Relaxed crystal structures

Ni2In2Ge (P-3m1), relaxed in r2SCAN:
{"group": "P-3m1", "cell": {"a": 4.157, "c": 5.429}, "sites": [["Ge", "1a", 0, 0, 0], ["Ni", "2d", "1/3", "2/3", 0.1325], ["In", "2d", "1/3", "2/3", 0.6471]]}

NiPbGe (Cmcm), relaxed in r2SCAN:
{"group": "Cmcm", "cell": {"a": 3.665, "b": 39.506, "c": 4.896}, "sites": [["Ni", "4a", 0, 0, 0], ["Ni", "8f", 0, 0.4226, 0.0001], ["Pb", "4c", 0, 0.6399, 0.25], ["Pb", "4c", 0, 0.7299, 0.25], ["Pb", "4c", 0, 0.8202, 0.25], ["Ge", "4c", 0, 0.0531, 0.25], ["Ge", "4c", 0, 0.4748, 0.25], ["Ge", "4c", 0, 0.8987, 0.25]]}

NiGe (P63/mmc), relaxed in r2SCAN:
{"group": "P6_3/mmc", "cell": {"a": 3.607, "c": 4.885}, "sites": [["Ni", "2a", 0, 0, 0], ["Ge", "2c", "1/3", "2/3", 0.25]]}

Ni10In6PbGe10 (Amm2), relaxed in PBEsol:
{"group": "Amm2", "cell": {"a": 3.455, "b": 51.033, "c": 5.197}, "sites": [["Pb", "2a", 0, 0, 0.7024], ["In", "4e", 0.5, 0.0314, 0.2015], ["In", "4d", 0, 0.0625, 0.7174], ["In", "4e", 0.5, 0.0914, 0.2201], ["Ge", "4d", 0, 0.117, 0.7953], ["Ni", "4e", 0.5, 0.1317, 0.5168], ["Ni", "4e", 0.5, 0.142, 0.0069], ["Ge", "4d", 0, 0.1543, 0.3063], ["Ge", "4e", 0.5, 0.175, 0.6945], ["Ni", "4d", 0, 0.1867, 0.9945], ["Ni", "4d", 0, 0.2, 0.495], ["Ge", "4e", 0.5, 0.2115, 0.1921], ["Ge", "4d", 0, 0.2317, 0.8128], ["Ni", "4e", 0.5, 0.2434, 0.5091]]}

Ni10In2Pb3Sn4Ge10 (Amm2), relaxed in PBEsol:
{"group": "Amm2", "cell": {"a": 3.431, "b": 58.691, "c": 5.179}, "sites": [["Pb", "2b", 0.5, 0, 0.21], ["Sn", "4d", 0, 0.0274, 0.7143], ["Pb", "4e", 0.5, 0.0573, 0.2197], ["Sn", "4d", 0, 0.0832, 0.7274], ["In", "4e", 0.5, 0.1111, 0.2], ["Ge", "4d", 0, 0.1322, 0.7527], ["Ni", "4e", 0.5, 0.1466, 0.4808], ["Ni", "4e", 0.5, 0.1546, -0.0308], ["Ge", "4d", 0, 0.1663, 0.2671], ["Ge", "4e", 0.5, 0.1839, 0.6608], ["Ni", "4d", 0, 0.1948, 0.9587], ["Ni", "4d", 0, 0.2061, 0.4605], ["Ge", "4e", 0.5, 0.2164, 0.1576], ["Ge", "4d", 0, 0.2338, 0.777], ["Ni", "4e", 0.5, 0.2443, 0.4735]]}

Ni2Ga2Ge (P3m1), relaxed in r2SCAN:
{"group": "P3m1", "cell": {"a": 4.064, "c": 4.799}, "sites": [["Ga", "1a", 0, 0, 0], ["Ni", "1b", "1/3", "2/3", 0.1556], ["Ga", "1b", "1/3", "2/3", 0.6525], ["Ni", "1c", "2/3", "1/3", 0.8618], ["Ge", "1c", "2/3", "1/3", 0.3634]]}

Ni4ZnGa6Ge2 (R-3m), relaxed in r2SCAN:
{"group": "R-3m", "cell": {"a": 8.063, "c": 9.999}, "sites": [["Zn", "3a", 0, 0, 0], ["Ni", "3b", 0, 0, 0.5], ["Ni", "9d", 0.5, 0, 0.5], ["Ge", "6c", 0, 0, 0.2613], ["Ga", "18h", 0.1737, -0.1737, 0.0858]]}

Ni4Ga2Ge5 (R-3m), relaxed in PBEsol:
{"group": "R-3m", "cell": {"a": 4.018, "c": 34.199}, "sites": [["Ge", "3a", 0, 0, 0], ["Ni", "6c", 0, 0, 0.3559], ["Ge", "6c", 0, 0, 0.7184], ["Ga", "6c", 0, 0, 0.4293], ["Ni", "6c", 0, 0, 0.7875], ["Ge", "6c", 0, 0, 0.1419]]}

Ni2Ga2Ge (P-3m1), relaxed in r2SCAN:
{"group": "P-3m1", "cell": {"a": 4.074, "c": 9.57}, "sites": [["Ga", "2c", 0, 0, 0.2631], ["Ni", "2d", "1/3", "2/3", 0.3197], ["Ga", "2d", "1/3", "2/3", 0.5708], ["Ni", "2d", "1/3", "2/3", 0.828], ["Ge", "2d", "1/3", "2/3", 0.0748]]}

Ni2Ga2Ge (P63/mmc), relaxed in r2SCAN:
{"group": "P6_3/mmc", "cell": {"a": 3.702, "c": 12.171}, "sites": [["Ge", "2b", 0, 0, 0.25], ["Ni", "4f", "1/3", "2/3", 0.1506], ["Ga", "4f", "1/3", "2/3", 0.9402]]}

NiGe2 (P4/mbm), relaxed in r2SCAN:
{"group": "P4/mbm", "cell": {"a": 5.701, "c": 8.277}, "sites": [["Ni", "4e", 0, 0, 0.1522], ["Ni", "2c", 0, 0.5, 0.5], ["Ge", "4g", 0.1559, 0.6559, 0], ["Ge", "8k", 0.2468, 0.7468, 0.3273]]}
